Relaxed structures: Fm-3m CaSe(100) on R-3m RbLuSe2(0001)

5 cells of CaSe(100) on 6 of RbLuSe2(0001), with [011] along [11-20]; the film is strained by +2.1% and −1.8% in the plane and +0.2% along its normal. The learned potential PET-MAD placed the film on the substrate, for up to three pairs of terminations. DFT then relaxed up to 6 Å on each side of the interface, with the rest of the substrate held and the rest of the film rigid, and the same atoms of each slab alone.

The interface (35 Ca, 18 Lu, 18 Rb and 71 Se atoms), relaxed in r2SCAN+rVV10:
142
Lattice="-2.0555 3.5602 0 -18.4993 -10.6806 0 0 0 57.6" pbc="T T F"
Rb -16.468 -7.135 6.559
Rb -10.302 -3.575 6.559
Rb -4.135 -0.015 6.559
Se -18.518 -8.314 8.691
Se -14.377 -8.297 8.688
Se -12.352 -4.754 8.691
Se -8.21 -4.737 8.688
Se -6.185 -1.193 8.691
Se -2.044 -1.177 8.688
Lu -16.466 -9.503 10.231
Lu -14.376 -5.925 10.224
Lu -10.3 -5.943 10.231
Lu -8.209 -2.365 10.224
Lu -4.134 -2.383 10.231
Lu -2.043 1.195 10.224
Se -16.441 -7.115 11.773
Se -12.339 -7.122 11.777
Se -10.274 -3.555 11.773
Se -6.173 -3.562 11.777
Se -4.108 0.005 11.773
Se -0.006 -0.001 11.777
Rb -18.499 -8.307 14.133
Rb -14.388 -8.307 14.133
Rb -12.333 -4.747 14.133
Rb -8.222 -4.747 14.133
Rb -6.166 -1.187 14.133
Rb -2.056 -1.187 14.133
Se -16.444 -9.494 16.553
Se -14.388 -5.934 16.553
Se -10.277 -5.934 16.553
Se -8.222 -2.373 16.553
Se -4.111 -2.373 16.553
Se -2.055 1.187 16.553
Lu -16.444 -7.12 18.078
Lu -12.333 -7.12 18.078
Lu -10.277 -3.56 18.078
Lu -6.166 -3.56 18.078
Lu -4.111 0 18.078
Lu 0 0 18.078
Se -18.499 -8.307 19.603
Se -14.388 -8.307 19.603
Se -12.333 -4.747 19.603
Se -8.222 -4.747 19.603
Se -6.166 -1.187 19.603
Se -2.056 -1.187 19.603
Rb -16.444 -9.494 22.023
Rb -14.388 -5.934 22.023
Rb -10.277 -5.934 22.023
Rb -8.222 -2.373 22.023
Rb -4.111 -2.373 22.023
Rb -2.055 1.187 22.023
Se -16.45 -7.121 24.445
Se -12.326 -7.113 24.439
Se -6.165 -3.556 24.432
Se -4.116 0 24.445
Se -0.003 0.001 24.427
Se -10.28 -3.558 24.454
Lu -18.53 -8.322 25.958
Lu -14.372 -8.294 25.965
Lu -12.352 -4.754 25.975
Lu -8.204 -4.733 25.973
Lu -6.186 -1.194 25.957
Lu -2.039 -1.174 25.971
Se -16.475 -9.509 27.465
Se -14.375 -5.922 27.492
Se -10.294 -5.938 27.491
Se -8.198 -2.356 27.495
Se -4.135 -2.383 27.475
Se -2.047 1.195 27.493
Rb -16.462 -7.127 29.565
Rb -10.255 -3.538 29.6
Rb -4.147 -0.013 29.596
Se -9.157 -2.879 33.145
Se -5.416 -0.719 33.145
Se -16.537 -7.139 33.152
Se -12.823 -4.996 33.2
Ca -6.257 -3.579 33.219
Se -1.755 1.395 33.195
Ca -17.39 -10.006 33.28
Ca -13.628 -7.834 33.289
Ca -9.98 -5.729 33.361
Ca -2.543 -1.435 33.369
Se -6.26 -3.58 36.146
Se -17.358 -9.987 36.174
Se -13.662 -7.854 36.178
Ca -16.538 -7.14 36.156
Se -9.954 -5.713 36.208
Ca -12.841 -5.006 36.176
Ca -9.129 -2.863 36.155
Se -2.565 -1.447 36.211
Ca -5.447 -0.737 36.156
Ca -1.733 1.407 36.175
Ca -17.359 -9.988 39.127
Ca -13.659 -7.852 39.127
Se -16.537 -7.14 39.127
Ca -9.959 -5.716 39.127
Se -12.837 -5.004 39.127
Ca -6.259 -3.58 39.127
Se -9.137 -2.868 39.127
Ca -2.559 -1.444 39.127
Se -5.437 -0.732 39.127
Se -1.737 1.404 39.127
Se -17.359 -9.988 42.092
Se -13.659 -7.852 42.092
Ca -16.537 -7.14 42.092
Se -9.959 -5.716 42.092
Ca -12.837 -5.004 42.092
Se -6.259 -3.58 42.092
Ca -9.137 -2.868 42.092
Se -2.559 -1.444 42.092
Ca -5.437 -0.732 42.092
Ca -1.737 1.404 42.092
Ca -17.359 -9.988 45.057
Ca -13.659 -7.852 45.057
Se -16.537 -7.14 45.057
Ca -9.959 -5.716 45.057
Se -12.837 -5.004 45.057
Ca -6.259 -3.58 45.057
Se -9.137 -2.868 45.057
Ca -2.559 -1.444 45.057
Se -5.437 -0.732 45.057
Se -1.737 1.404 45.057
Se -17.358 -9.989 47.992
Se -13.658 -7.853 47.992
Ca -16.533 -7.14 48.034
Se -9.958 -5.717 47.992
Ca -12.833 -5.004 48.034
Se -6.258 -3.58 47.992
Ca -9.133 -2.868 48.034
Se -2.559 -1.444 47.992
Ca -5.433 -0.732 48.034
Ca -1.733 1.404 48.034
Ca -17.355 -9.989 50.884
Ca -13.655 -7.853 50.884
Ca -9.955 -5.717 50.884
Ca -6.255 -3.581 50.884
Ca -2.555 -1.445 50.884
Se -16.533 -7.141 50.998
Se -12.833 -5.005 50.998
Se -9.133 -2.869 50.998
Se -5.433 -0.733 50.998
Se -1.734 1.404 50.998

The strained slab of Fm-3m CaSe(100) alone (35 Ca and 35 Se atoms), relaxed in r2SCAN+rVV10:
70
Lattice="-2.0555 3.5602 0 -18.4993 -10.6806 0 0 0 32" pbc="T T F"
Se -16.537 -7.139 7.094
Se -12.837 -5.003 7.095
Se -9.137 -2.866 7.094
Se -5.436 -0.73 7.094
Se -1.737 1.406 7.095
Ca -17.359 -9.987 7.208
Ca -13.658 -7.852 7.208
Ca -9.959 -5.715 7.208
Ca -6.259 -3.578 7.209
Ca -2.558 -1.443 7.208
Se -17.361 -9.986 10.099
Se -13.661 -7.85 10.099
Ca -16.537 -7.139 10.058
Se -9.962 -5.714 10.1
Ca -12.838 -5.002 10.059
Se -6.262 -3.578 10.101
Ca -9.138 -2.866 10.058
Se -2.562 -1.442 10.1
Ca -5.438 -0.73 10.059
Ca -1.738 1.406 10.059
Ca -17.362 -9.985 13.035
Ca -13.662 -7.849 13.035
Se -16.54 -7.137 13.035
Ca -9.962 -5.713 13.035
Se -12.84 -5.001 13.035
Ca -6.262 -3.577 13.035
Se -9.14 -2.865 13.035
Ca -2.562 -1.441 13.035
Se -5.44 -0.729 13.035
Se -1.74 1.407 13.035
Se -17.362 -9.985 16
Se -13.662 -7.849 16
Ca -16.54 -7.137 16
Se -9.962 -5.713 16
Ca -12.84 -5.001 16
Se -6.262 -3.577 16
Ca -9.14 -2.865 16
Se -2.562 -1.441 16
Ca -5.44 -0.729 16
Ca -1.74 1.407 16
Ca -17.362 -9.985 18.965
Ca -13.662 -7.849 18.965
Se -16.54 -7.137 18.965
Ca -9.962 -5.713 18.965
Se -12.84 -5.001 18.965
Ca -6.262 -3.577 18.965
Se -9.14 -2.865 18.965
Ca -2.562 -1.441 18.965
Se -5.44 -0.729 18.965
Se -1.74 1.407 18.965
Se -17.361 -9.986 21.899
Se -13.661 -7.85 21.899
Ca -16.536 -7.137 21.942
Se -9.961 -5.713 21.899
Ca -12.836 -5.001 21.942
Se -6.261 -3.577 21.899
Ca -9.136 -2.865 21.942
Se -2.562 -1.441 21.899
Ca -5.436 -0.729 21.942
Ca -1.736 1.407 21.942
Ca -17.357 -9.986 24.792
Ca -13.658 -7.85 24.792
Ca -9.958 -5.714 24.792
Ca -6.258 -3.578 24.792
Ca -2.558 -1.442 24.792
Se -16.536 -7.138 24.906
Se -12.836 -5.002 24.906
Se -9.136 -2.866 24.906
Se -5.436 -0.729 24.906
Se -1.736 1.407 24.906
